Relaxed structures: amorphous Co46Fe29B20Ta5

A learned potential made each cell by melting and quenching, and DFT then relaxed it at 0 K.

A cell of the glass, with its volume free (B20Co45Fe29Ta5), relaxed in r2SCAN:
99
Lattice="10.0878 0 0 0 10.0878 0 0 0 10.0878" pbc="T T T"
B 1.126 0.398 0.048
Co 0.524 6.52 0.137
Co 9.142 4.758 0.231
B 2.95 2.73 0.265
Fe 1.905 8.458 0.377
Co 1.546 4.249 0.587
Co 6.946 3.741 0.658
Co 6.184 6.429 0.847
Fe 4.074 7.731 0.905
Co 5.753 0.413 1.099
Ta 4.136 4.556 1.322
Co 9.758 0.157 1.441
Fe 1.305 2.033 1.358
Fe 7.732 8.724 1.657
Co 7.836 1.331 1.782
B 0.426 5.386 1.849
Co 3.795 1.888 1.908
Co 2.27 6.259 2.019
B 5.792 8.421 2.026
Co 8.467 6.104 2.107
Fe 0.22 7.776 2.09
Co 1.932 10.07 2.062
Ta 9.344 3.381 2.347
Co 5.999 2.522 2.583
B 2.417 8.186 2.634
Co 4.148 9.445 2.553
Co 6.289 4.853 2.745
Co 4.679 6.826 2.865
Co 1.861 3.67 3.043
B 2.488 1.623 3.311
B 3.36 5.292 3.429
Co 6.47 9.993 3.451
Fe 6.911 7.384 3.677
Co 0.556 1.255 3.838
Co 0.431 5.641 3.845
B 9.102 7.069 3.813
Ta 8.878 9.437 3.758
Co 4.107 3.461 3.867
Co 4.578 1.119 4.147
Co 8.035 1.933 4.069
Fe 2.635 9.773 4.334
Ta 8.051 4.892 4.415
Fe 2.979 7.118 4.432
Co 0.84 8.178 4.392
Fe 5.195 5.594 4.775
Co 4.941 8.565 4.806
Co 6.102 3.165 5.002
Fe 0.219 3.288 4.951
Co 2.425 4.845 5.189
Co 2.529 2.078 5.282
B 6.971 8.896 5.405
B 0.776 10 5.365
Fe 8.493 7.383 5.798
Fe 8.605 0.373 5.927
B 4.571 2.09 5.905
B 6.328 7.244 5.923
B 3.99 0.379 6.02
Co 6.293 0.792 5.987
Fe 1.112 6.569 6.123
Co 8.149 2.907 6.176
Co 9.52 4.958 6.416
Co 2.722 8.693 6.392
Fe 4.155 4.013 6.502
Fe 6.711 5.129 6.606
Co 0.425 1.372 6.771
Co 0.127 8.784 6.815
Co 1.657 3.429 6.938
Ta 4.181 6.574 6.975
Fe 5.393 8.897 7.084
B 2.352 5.29 7.423
B 9.833 3.148 7.546
Co 3.55 1.817 7.648
Fe 5.936 2.799 7.581
Fe 7.75 8.942 7.653
B 3.743 10.01 7.709
Fe 7.978 1.528 7.972
Fe 9.244 6.636 8.011
B 9.507 0.172 8.1
Co 6.722 6.835 8.218
Co 1.584 7.377 8.201
Fe 1.689 9.966 8.232
Fe 8.096 4.093 8.306
Co 0.683 4.807 8.547
Co 5.652 0.574 8.636
Fe 3.292 3.923 8.732
Co 3.727 8.431 8.796
Co 5.499 4.848 8.936
Co 1.435 2.219 9.014
B 4.916 6.785 9.268
Co 9.959 8.806 9.404
Fe 2.9 6.092 9.562
B 7.372 5.448 9.696
Co 7.984 0.027 9.778
Fe 6.068 8.615 9.769
B 7.019 1.835 9.913
Fe 9.285 2.333 9.897
Fe 3.372 0.507 10.006
Fe 5.028 2.485 9.98
Fe 8.329 7.332 10.047

A cell of the glass, with its volume free (B20Co47Fe29Ta5), relaxed in r2SCAN:
101
Lattice="10.1743 0 0 0 10.1743 0 0 0 10.1743" pbc="T T T"
Co 4.986 7.067 0.006
B 0.2 5.596 0.253
B 5.683 9.133 0.276
Fe 7.476 8.044 0.353
Co 8.269 5.588 0.531
Fe 9.877 7.614 0.524
Co 2.027 6.819 0.679
Co 2.941 0.715 0.895
Co 6.842 3.685 0.912
Ta 7.228 0.797 1.015
Co 1.51 4.322 1.109
Co 3.883 5.196 1.27
Co 1.1 9.561 1.254
Co 9.394 3.421 1.477
Ta 4.885 2.37 1.919
Co 6.119 5.942 1.934
Co 4.802 10.043 1.974
Co 9.575 1.176 2.057
Co 1.782 2.198 2.152
Co 10.053 5.971 2.206
B 8.041 6.901 2.153
Fe 3.509 7.924 2.24
Fe 8.812 8.938 2.269
Fe 6.226 8.283 2.383
B 7.288 2.643 2.563
Fe 8.04 4.821 2.784
Co 2.115 5.901 2.951
Fe 1.016 7.96 2.957
Fe 3.255 3.907 3.211
B 0.414 10.018 3.19
Co 2.552 10.061 3.301
Fe 0.577 3.99 3.43
Co 4.412 6.174 3.633
B 4.372 0.718 3.839
Co 6.472 1.117 3.773
B 2.875 1.829 3.903
Fe 6.16 3.985 3.88
Fe 8.654 2.666 4.106
Co 8.926 6.918 4.068
B 9.643 8.756 4.147
Co 8.821 0.378 4.219
Co 0.843 1.647 4.214
Co 4.63 8.814 4.242
Fe 6.595 6.544 4.403
Co 7.283 8.855 4.388
Co 4.526 2.521 4.728
B 2.842 5.368 4.791
Co 2.559 7.473 4.813
Fe 8.569 4.793 4.993
B 0.408 7.508 5.017
Fe 1.146 9.548 5.174
B 0.266 3.256 5.382
Co 2.31 3.443 5.402
Co 0.753 5.506 5.364
Co 4.633 4.691 5.663
Co 5.002 0.488 5.831
B 5.817 8.851 5.854
Fe 2.594 1.053 6.011
Ta 6.815 2.627 6.143
Co 4.664 7.127 6.103
Fe 9.179 8.777 6.115
Fe 9.562 1.386 6.154
Co 7.297 0.159 6.415
Co 6.814 5.371 6.465
Co 7.199 7.731 6.653
Fe 2.694 5.588 6.848
Co 3.112 8.999 6.764
Co 9.21 3.71 6.866
Fe 9.133 6.279 6.908
Fe 1.18 7.707 6.895
B 0.73 4.898 7.415
Ta 4.027 2.73 7.461
Co 0.62 0.081 7.611
B 4.144 0.361 7.605
Fe 1.274 2.795 7.553
B 5.821 0.888 7.69
B 5.848 4.005 7.684
B 8.793 10.049 7.713
Co 4.943 5.764 8.086
Fe 5.219 8.663 8.112
Fe 8.669 1.822 8.347
Co 9.165 8.176 8.435
Co 3.19 7.239 8.505
Co 2.559 0.757 8.67
Co 7.573 4.406 8.65
Co 0.823 6.437 8.705
Co 7.084 6.741 8.679
Co 7.136 9.838 8.864
Fe 6.458 2.35 9.067
Fe 2.401 4.785 9.1
B 9.067 6.191 9.072
Co 9.954 4.146 9.187
Fe 1.434 8.796 9.221
Fe 4.861 0.716 9.612
Co 4.892 4.045 9.657
Ta 0.557 1.845 10
B 8.367 3.003 9.97
Fe 9.348 9.943 9.96
Fe 3.041 2.755 10.096
B 6.298 5.491 10.124
Co 3.574 8.906 10.168

A cell of the glass, with its volume free (B20Co45Fe29Ta5), relaxed in r2SCAN:
99
Lattice="10.0982 0 0 0 10.0982 0 0 0 10.0982" pbc="T T T"
Co 7.485 3.491 0.08
Co 3.293 5.846 0.121
Co 1.177 7.285 0.125
Co 7.245 0.595 0.364
Fe 7.279 8.388 0.36
Fe 1.459 4.582 0.788
Ta 2.276 9.928 0.772
B 4.508 1.242 0.875
Fe 3.991 3.375 0.995
Co 1.744 2.25 1.156
Co 9.897 8.829 1.184
Co 3.461 7.877 1.422
Co 8.788 2.041 1.529
Co 8.971 4.636 1.572
Co 6.16 4.875 1.637
Fe 6.193 2.154 1.91
Fe 8.591 6.923 1.927
Fe 5.293 9.632 1.989
Fe 4.07 5.652 2.324
Fe 6.115 7.314 2.271
Ta 1.24 6.443 2.469
Fe 7.873 9.638 2.529
Fe 0.352 0.658 2.643
Co 3.743 1.481 2.693
B 3.347 9.569 2.799
Co 2.652 3.889 2.908
Co 0.191 3.337 3.042
B 9.691 8.34 3.109
Co 7.666 3.484 3.154
B 7.254 5.708 3.183
B 1.855 2.076 3.346
Fe 1.622 8.746 3.35
Co 5.203 3.742 3.637
Co 3.974 7.707 3.694
B 6.133 8.861 3.815
Co 8.483 1.5 3.937
Co 9.089 5.424 3.948
B 2.311 0.517 3.983
Fe 6.083 0.993 4.048
Fe 7.885 7.678 4.167
B 1.535 3.303 4.589
B 7.027 4.624 4.628
Co 1.189 5.202 4.593
Co 5.759 6.369 4.574
B 2.187 7.149 4.56
Co 9.636 9.609 4.657
B 7.6 9.709 4.705
Co 4.124 9.843 4.657
Fe 3.55 5.365 4.783
Co 0.084 7.314 5.011
Co 0.768 1.524 5.149
Ta 3.658 2.402 5.071
Fe 9.14 3.454 5.348
Co 6.704 2.539 5.703
Co 7.823 6.026 5.928
Co 6.056 8.984 5.868
B 5.245 0.929 6.02
Ta 1.919 9.196 5.961
Fe 5.669 4.479 6.189
Co 4.062 7.516 6.187
Co 8.478 0.989 6.288
Co 1.989 6.584 6.45
Fe 8.415 8.577 6.474
Fe 1.757 3.891 6.552
Fe 9.906 5.498 6.782
Co 3.7 4.942 7.131
Fe 2.257 1.618 7.151
Co 4.053 9.913 7.252
Co 4.571 2.506 7.39
Fe 6.009 6.553 7.392
Co 0.254 0.212 7.475
Fe 10.088 2.603 7.47
Co 6.398 0.862 7.614
Fe 0.357 7.665 7.829
B 6.512 2.976 7.857
Co 8.022 4.363 7.945
B 4.704 8.136 8.044
Co 8.219 6.935 8.163
Co 6.571 8.79 8.201
B 0.549 4.306 8.336
B 3.967 6.531 8.277
B 2.162 10.086 8.385
Co 1.792 5.783 8.509
Fe 8.237 1.812 8.631
Fe 2.816 8.176 8.805
Co 8.754 9.307 8.837
Co 2.39 3.474 8.923
B 1.369 1.605 9.13
Ta 5.236 4.562 9.07
Fe 3.491 1.45 9.24
B 0.798 9.172 9.248
Co 5.701 2.089 9.56
Fe 9.65 5.574 9.597
Fe 4.886 9.617 9.681
Co 9.954 3.149 9.843
B 9.173 7.536 9.921
Fe 7.289 6.015 10.031
Co 5.203 7.237 9.981
Co 9.964 0.775 10.097

A cell of the glass, with its volume free (B20Co47Fe29Ta5), relaxed in r2SCAN:
101
Lattice="10.1635 0 0 0 10.1635 0 0 0 10.1635" pbc="T T T"
Co 0.403 3.96 0.198
B 4.164 6.913 0.228
Co 2.549 9.306 0.368
Co 6.588 4.142 0.547
B 8.165 0.121 0.61
Co 6.191 9.612 0.633
Fe 0.607 7.912 0.754
Co 8.884 2.006 1.015
Co 4.478 3.022 0.968
B 8.718 4.151 0.958
Co 8.473 8.231 1.107
Ta 1.682 1.619 1.209
Co 2.446 4.085 1.75
Co 5.03 5.771 1.741
Co 7.593 5.94 1.677
Fe 2.45 6.5 1.707
Fe 4.242 8.237 1.706
Co 4.117 0.516 1.897
Fe 9.987 5.754 1.945
Co 6.398 1.968 2.183
Co 9.846 9.95 2.273
Fe 6.545 7.783 2.419
Co 0.197 3.304 2.538
B 5.738 4.001 2.505
Co 1.995 9.281 2.502
B 5.623 9.611 2.594
Co 7.878 3.813 2.711
Co 7.554 10.122 2.75
Co 4.193 2.591 3.212
B 8.537 8.332 3.169
Co 0.389 7.74 3.263
B 2.876 0.844 3.358
B 4.812 7.051 3.385
Co 0.881 1.163 3.692
Fe 8.701 1.848 3.746
B 9.403 4.735 3.728
Fe 3.974 4.945 3.692
Fe 6.447 5.675 3.828
Co 1.188 5.349 3.937
Co 4.075 9.097 3.99
Fe 5.429 0.82 4.132
Fe 2.189 3.096 4.124
Fe 2.701 7.209 4.093
Co 8.699 6.651 4.29
Fe 6.212 3.21 4.404
Ta 6.659 8.499 4.786
Fe 1.71 9.361 4.836
Fe 9.241 9.581 4.828
B 7.436 0.675 4.922
Co 0.041 3.247 4.924
Co 8.159 4.278 5.176
Co 3.198 1.134 5.298
B 5.37 4.95 5.444
Co 4.693 6.932 5.383
Fe 4.22 3.255 5.851
Fe 2.717 5.233 5.879
Ta 0.623 7.142 5.9
Fe 0.769 1.298 6.051
B 0.563 4.812 6.054
Co 5.84 1.501 6.245
Co 6.911 6.134 6.165
Co 8.512 1.895 6.374
Fe 4.597 9.461 6.358
Co 8.477 7.861 6.595
Co 6.661 3.79 6.843
Fe 7.409 9.939 6.815
Fe 1.871 3.11 6.853
B 9.84 3.507 6.906
Co 2.354 9.55 7.011
Co 8.983 5.483 7.159
Fe 3.142 7.392 7.186
Co 4.684 5.364 7.257
Ta 10.021 9.717 7.483
Co 3.745 1.502 7.583
Co 5.974 7.82 7.563
B 3.411 4.012 7.811
B 6.961 1.94 7.852
Fe 0.987 5.008 8.172
B 7.865 6.87 8.198
Co 5.782 0.284 8.399
Fe 10.105 7.366 8.541
Fe 0.284 2.15 8.632
Fe 5.238 3.101 8.611
Fe 6.541 5.387 8.646
B 4.619 6.729 8.725
Ta 8.399 3.507 8.818
B 1.565 8.694 8.836
Fe 2.025 0.676 8.851
Co 8.332 0.911 8.854
Fe 7.853 8.78 9.039
Fe 4.257 8.822 9.086
Co 2.574 3.066 9.381
Co 2.42 6.942 9.43
Co 4.127 5.002 9.711
Co 8.805 5.878 9.828
Co 4.147 1.089 9.886
Co 6.544 1.748 10.092
B 2.156 4.957 10.054
B 0.727 5.983 10.127
Co 6.238 7.227 10.143
Co 0.004 10.037 10.07
